Relaxed crystal structures

Zr5Ir3C (P63/mcm), relaxed in r2SCAN:
{"group": "P6_3/mcm", "cell": {"a": 8.01, "c": 5.651}, "sites": [["Zr", "4d", "1/3", "2/3", 0], ["Zr", "6g", 0.2296, 0, 0.25], ["Ir", "6g", 0.5881, 0, 0.25], ["C", "2b", 0, 0, 0]]}

Zr3Mo2Si3C (P63/mcm), relaxed in r2SCAN:
{"group": "P6_3/mcm", "cell": {"a": 7.739, "c": 5.315}, "sites": [["Mo", "4d", "1/3", "2/3", 0], ["Zr", "6g", 0.2388, 0, 0.25], ["Si", "6g", 0.5901, 0, 0.25], ["C", "2b", 0, 0, 0]]}

Zr3Re2Si3C (P63/mcm), relaxed in r2SCAN:
{"group": "P6_3/mcm", "cell": {"a": 7.668, "c": 5.26}, "sites": [["Re", "4d", "1/3", "2/3", 0], ["Zr", "6g", 0.2393, 0, 0.25], ["Si", "6g", 0.5888, 0, 0.25], ["C", "2b", 0, 0, 0]]}

Zr3V2Si3C (P63/mcm), relaxed in PBEsol:
{"group": "P6_3/mcm", "cell": {"a": 7.662, "c": 5.162}, "sites": [["V", "4d", "1/3", "2/3", 0], ["Zr", "6g", 0.2423, 0, 0.25], ["Si", "6g", 0.5893, 0, 0.25], ["C", "2b", 0, 0, 0]]}

Zr3W2Si3C (P63/mcm), relaxed in r2SCAN:
{"group": "P6_3/mcm", "cell": {"a": 7.726, "c": 5.315}, "sites": [["W", "4d", "1/3", "2/3", 0], ["Zr", "6g", 0.2393, 0, 0.25], ["Si", "6g", 0.5902, 0, 0.25], ["C", "2b", 0, 0, 0]]}

Zr3Ta2Ga3C (P63/mcm), relaxed in r2SCAN:
{"group": "P6_3/mcm", "cell": {"a": 7.954, "c": 5.531}, "sites": [["Ta", "4d", "1/3", "2/3", 0], ["Zr", "6g", 0.2337, 0, 0.25], ["Ga", "6g", 0.5939, 0, 0.25], ["C", "2b", 0, 0, 0]]}

Zr3Ta2Ga3C (P63/mcm), relaxed in PBEsol:
{"group": "P6_3/mcm", "cell": {"a": 7.902, "c": 5.479}, "sites": [["Ta", "4d", "1/3", "2/3", 0], ["Zr", "6g", 0.2338, 0, 0.25], ["Ga", "6g", 0.5946, 0, 0.25], ["C", "2b", 0, 0, 0]]}

Zr3Nb2Ga3C (P63/mcm), relaxed in r2SCAN:
{"group": "P6_3/mcm", "cell": {"a": 7.972, "c": 5.547}, "sites": [["Nb", "4d", "1/3", "2/3", 0], ["Zr", "6g", 0.2327, 0, 0.25], ["Ga", "6g", 0.5942, 0, 0.25], ["C", "2b", 0, 0, 0]]}

Zr3Ta2Zn3C (P63/mcm), relaxed in PBEsol:
{"group": "P6_3/mcm", "cell": {"a": 7.979, "c": 5.271}, "sites": [["Ta", "4d", "1/3", "2/3", 0], ["Zr", "6g", 0.2345, 0, 0.25], ["Zn", "6g", 0.5956, 0, 0.25], ["C", "2b", 0, 0, 0]]}

Zr3Ta2BeGa3 (P63/mcm), relaxed in PBEsol:
{"group": "P6_3/mcm", "cell": {"a": 8.041, "c": 5.457}, "sites": [["Ta", "4d", "1/3", "2/3", 0], ["Zr", "6g", 0.2726, 0, 0.25], ["Ga", "6g", 0.6165, 0, 0.25], ["Be", "2b", 0, 0, 0]]}

Zr3Mo2Ga3B (P63/mcm), relaxed in PBEsol:
{"group": "P6_3/mcm", "cell": {"a": 7.896, "c": 5.304}, "sites": [["Mo", "4d", "1/3", "2/3", 0], ["Zr", "6g", 0.2508, 0, 0.25], ["Ga", "6g", 0.5984, 0, 0.25], ["B", "2b", 0, 0, 0]]}

Zr3Nb2Ga3B (P63/mcm), relaxed in r2SCAN:
{"group": "P6_3/mcm", "cell": {"a": 8.097, "c": 5.427}, "sites": [["Nb", "4d", "1/3", "2/3", 0], ["Zr", "6g", 0.247, 0, 0.25], ["Ga", "6g", 0.6012, 0, 0.25], ["B", "2b", 0, 0, 0]]}

Zr3Ta2Ga3C (Cmcm), relaxed in r2SCAN:
{"group": "Cmcm", "cell": {"a": 13.572, "b": 7.958, "c": 5.631}, "sites": [["Zr", "8e", 0.3325, 0, 0], ["Zr", "4c", 0, 0.2387, 0.25], ["Ta", "8g", 0.1105, 0.8957, 0.25], ["Ga", "4c", 0, 0.6131, 0.25], ["Ga", "8g", 0.298, 0.7032, 0.25], ["C", "4a", 0, 0, 0]]}

Zr3Ta2Ga3C (P4/mmm), relaxed in r2SCAN:
{"group": "P4/mmm", "cell": {"a": 3.413, "c": 13.284}, "sites": [["Zr", "1a", 0, 0, 0], ["C", "1c", 0.5, 0.5, 0], ["Ta", "2h", 0.5, 0.5, 0.1534], ["Ga", "2g", 0, 0, 0.2427], ["Zr", "2h", 0.5, 0.5, 0.3778], ["Ga", "1b", 0, 0, 0.5]]}
